Relaxed structures from a DFT study of BCl3 adsorbed on Ni(111)

They can include metastable forms and reference structures, such as a clean host or a free molecule. Learned potentials proposed many of the starting structures, and made any amorphous part.

A slab (BCl3Ni64, net moment 39.3 μB), relaxed in rev-vdW-DF2 with the first 32 atoms held:
68
Lattice="9.8909 0 0 -4.9455 8.5658 0 0 0 22.5" pbc="T T F"
Ni 0 0 6
Ni 2.473 0 6
Ni 4.946 0 6
Ni 7.418 0 6
Ni -1.236 2.141 6
Ni 1.236 2.141 6
Ni 3.709 2.141 6
Ni 6.182 2.141 6
Ni -2.473 4.283 6
Ni 0 4.283 6
Ni 2.473 4.283 6
Ni 4.946 4.283 6
Ni -3.709 6.424 6
Ni -1.236 6.424 6
Ni 1.236 6.424 6
Ni 3.709 6.424 6
Ni 0 1.428 8.019
Ni 2.473 1.428 8.019
Ni 4.946 1.428 8.019
Ni 7.418 1.428 8.019
Ni -1.236 3.569 8.019
Ni 1.236 3.569 8.019
Ni 3.709 3.569 8.019
Ni 6.182 3.569 8.019
Ni -2.473 5.71 8.019
Ni 0 5.71 8.019
Ni 2.473 5.71 8.019
Ni 4.946 5.71 8.019
Ni -3.709 7.852 8.019
Ni -1.236 7.852 8.019
Ni 1.236 7.852 8.019
Ni 3.709 7.852 8.019
Ni 1.243 0.71 10.022
Ni 3.714 0.715 10.017
Ni 6.185 0.71 10.023
Ni 8.66 0.708 10.02
Ni 0.008 2.853 10.02
Ni 2.481 2.868 10.039
Ni 4.949 2.867 10.039
Ni 7.422 2.853 10.02
Ni -1.231 4.996 10.023
Ni 1.255 4.989 10.039
Ni 6.173 4.988 10.039
Ni -2.471 7.133 10.017
Ni 0.008 7.134 10.017
Ni 2.489 7.125 10.039
Ni 4.938 7.125 10.039
Ni 3.714 4.994 10.115
Ni 0.016 0.013 12.005
Ni 7.417 0.014 12.006
Ni -1.228 2.137 12.018
Ni 1.233 2.121 12.005
Ni 3.717 2.099 11.996
Ni 6.202 2.121 12.007
Ni -2.445 4.276 12.007
Ni -0.013 4.277 12.006
Ni -3.668 6.439 11.995
Ni -1.23 6.425 12.018
Ni 1.207 6.441 11.995
Ni -2.462 8.559 12.018
Ni 0.003 8.56 12.018
Ni 2.459 4.266 12.158
Ni 4.974 4.266 12.158
Ni 3.717 6.445 12.158
B 3.713 4.994 13.788
Cl 2.172 4.107 14.452
Cl 5.251 4.104 14.453
Cl 3.713 6.77 14.452

A slab (BCl3Ni64, net moment 39.3 μB), relaxed in rev-vdW-DF2 with the first 32 atoms held:
68
Lattice="9.8909 0 0 -4.9455 8.5658 0 0 0 22.5" pbc="T T F"
Ni 0 0 6
Ni 2.473 0 6
Ni 4.946 0 6
Ni 7.418 0 6
Ni -1.236 2.141 6
Ni 1.236 2.141 6
Ni 3.709 2.141 6
Ni 6.182 2.141 6
Ni -2.473 4.283 6
Ni 0 4.283 6
Ni 2.473 4.283 6
Ni 4.946 4.283 6
Ni -3.709 6.424 6
Ni -1.236 6.424 6
Ni 1.236 6.424 6
Ni 3.709 6.424 6
Ni 0 1.428 8.019
Ni 2.473 1.428 8.019
Ni 4.946 1.428 8.019
Ni 7.418 1.428 8.019
Ni -1.236 3.569 8.019
Ni 1.236 3.569 8.019
Ni 3.709 3.569 8.019
Ni 6.182 3.569 8.019
Ni -2.473 5.71 8.019
Ni 0 5.71 8.019
Ni 2.473 5.71 8.019
Ni 4.946 5.71 8.019
Ni -3.709 7.852 8.019
Ni -1.236 7.852 8.019
Ni 1.236 7.852 8.019
Ni 3.709 7.852 8.019
Ni 3.699 0.708 10.035
Ni 6.184 0.716 10.02
Ni 8.67 0.708 10.034
Ni 0.003 2.853 10.019
Ni 2.475 2.853 10.018
Ni 4.949 2.856 10.02
Ni 7.42 2.857 10.02
Ni -1.237 5.001 10.018
Ni 1.239 4.998 10.023
Ni 3.715 5.001 10.018
Ni 6.185 5.013 10.034
Ni -0.001 7.141 10.018
Ni 2.479 7.141 10.018
Ni 1.239 0.702 10.078
Ni -2.482 7.146 10.077
Ni 4.961 7.147 10.077
Ni 4.969 0 12.004
Ni 7.403 0 12.004
Ni 6.186 2.143 12.018
Ni -1.24 2.161 12.004
Ni 1.24 2.192 12.006
Ni 3.72 2.162 12.004
Ni -2.457 4.269 12.004
Ni 0.008 4.287 12.02
Ni 2.473 4.288 12.019
Ni 4.938 4.269 12.004
Ni -1.19 6.402 12.005
Ni 1.241 6.422 12.019
Ni 3.673 6.403 12.004
Ni 2.499 0.015 12.152
Ni 9.873 0.015 12.15
Ni 6.186 6.401 12.151
B -3.702 7.855 13.784
Cl 2.782 0.177 14.447
Cl 9.597 0.176 14.449
Cl 6.191 6.08 14.448

A slab (BCl3Ni64, net moment 39 μB), relaxed in rev-vdW-DF2 with the first 32 atoms held:
68
Lattice="9.8909 0 0 -4.9455 8.5658 0 0 0 22.5" pbc="T T F"
Ni 0 0 6
Ni 2.473 0 6
Ni 4.946 0 6
Ni 7.418 0 6
Ni -1.236 2.141 6
Ni 1.236 2.141 6
Ni 3.709 2.141 6
Ni 6.182 2.141 6
Ni -2.473 4.283 6
Ni 0 4.283 6
Ni 2.473 4.283 6
Ni 4.946 4.283 6
Ni -3.709 6.424 6
Ni -1.236 6.424 6
Ni 1.236 6.424 6
Ni 3.709 6.424 6
Ni 0 1.428 8.019
Ni 2.473 1.428 8.019
Ni 4.946 1.428 8.019
Ni 7.418 1.428 8.019
Ni -1.236 3.569 8.019
Ni 1.236 3.569 8.019
Ni 3.709 3.569 8.019
Ni 6.182 3.569 8.019
Ni -2.473 5.71 8.019
Ni 0 5.71 8.019
Ni 2.473 5.71 8.019
Ni 4.946 5.71 8.019
Ni -3.709 7.852 8.019
Ni -1.236 7.852 8.019
Ni 1.236 7.852 8.019
Ni 3.709 7.852 8.019
Ni 1.245 0.727 10.046
Ni 3.716 0.701 10.016
Ni 6.172 0.706 10.045
Ni 8.658 0.713 10.027
Ni 2.467 2.856 10.015
Ni 4.958 2.861 10.015
Ni 7.429 2.852 10.023
Ni -1.232 4.995 10.023
Ni 1.239 5.001 10.022
Ni 3.725 4.985 10.046
Ni -2.473 7.131 10.022
Ni 2.477 7.133 10.027
Ni 4.952 7.136 10.026
Ni 0.022 2.846 10.061
Ni 6.173 4.982 10.06
Ni 0.002 7.154 10.06
Ni -1.227 2.135 12.025
Ni 3.716 2.139 11.963
Ni 6.22 2.145 11.993
Ni -2.452 4.28 12.024
Ni -0.004 4.296 12.023
Ni 2.454 4.306 11.993
Ni -1.24 6.41 12.022
Ni 1.242 6.429 12.026
Ni 3.712 6.434 12.021
Ni 6.179 6.419 12.024
Ni -2.479 8.531 11.994
Ni 2.488 8.559 12.019
Ni 4.941 8.557 12.018
Ni 4.939 0.012 12.154
Ni 1.259 2.142 12.151
Ni 4.942 4.265 12.15
B 3.729 2.133 13.903
Cl 4.631 0.585 14.466
Cl 1.929 2.125 14.451
Cl 4.616 3.694 14.459

A slab (BCl3Ni64, net moment 39 μB), relaxed in rev-vdW-DF2 with the first 32 atoms held:
68
Lattice="9.8909 0 0 -4.9455 8.5658 0 0 0 22.5" pbc="T T F"
Ni 0 0 6
Ni 2.473 0 6
Ni 4.946 0 6
Ni 7.418 0 6
Ni -1.236 2.141 6
Ni 1.236 2.141 6
Ni 3.709 2.141 6
Ni 6.182 2.141 6
Ni -2.473 4.283 6
Ni 0 4.283 6
Ni 2.473 4.283 6
Ni 4.946 4.283 6
Ni -3.709 6.424 6
Ni -1.236 6.424 6
Ni 1.236 6.424 6
Ni 3.709 6.424 6
Ni 0 1.428 8.019
Ni 2.473 1.428 8.019
Ni 4.946 1.428 8.019
Ni 7.418 1.428 8.019
Ni -1.236 3.569 8.019
Ni 1.236 3.569 8.019
Ni 3.709 3.569 8.019
Ni 6.182 3.569 8.019
Ni -2.473 5.71 8.019
Ni 0 5.71 8.019
Ni 2.473 5.71 8.019
Ni 4.946 5.71 8.019
Ni -3.709 7.852 8.019
Ni -1.236 7.852 8.019
Ni 1.236 7.852 8.019
Ni 3.709 7.852 8.019
Ni 1.227 0.706 10.044
Ni 3.712 0.713 10.026
Ni 6.19 0.726 10.046
Ni 8.662 0.701 10.016
Ni 0.012 2.86 10.015
Ni 2.484 2.851 10.023
Ni 7.412 2.855 10.015
Ni -1.22 4.984 10.046
Ni 3.714 4.994 10.023
Ni 6.185 5 10.022
Ni -2.468 7.133 10.027
Ni 0.007 7.136 10.026
Ni 2.473 7.131 10.022
Ni 4.967 2.846 10.06
Ni 1.228 4.982 10.06
Ni 4.947 7.153 10.06
Ni -1.23 2.139 11.963
Ni 1.274 2.144 11.993
Ni 3.719 2.135 12.025
Ni 2.494 4.279 12.024
Ni 4.942 4.295 12.023
Ni 7.4 4.305 11.993
Ni -3.704 6.428 12.025
Ni -1.233 6.433 12.021
Ni 1.234 6.418 12.024
Ni 3.705 6.409 12.022
Ni 2.466 8.531 11.994
Ni -2.457 8.558 12.019
Ni -0.004 8.556 12.018
Ni -0.005 0.011 12.153
Ni 6.204 2.141 12.152
Ni -0.002 4.264 12.151
B -1.219 2.134 13.902
Cl -0.31 0.587 14.462
Cl 6.874 2.116 14.456
Cl -0.338 3.698 14.46
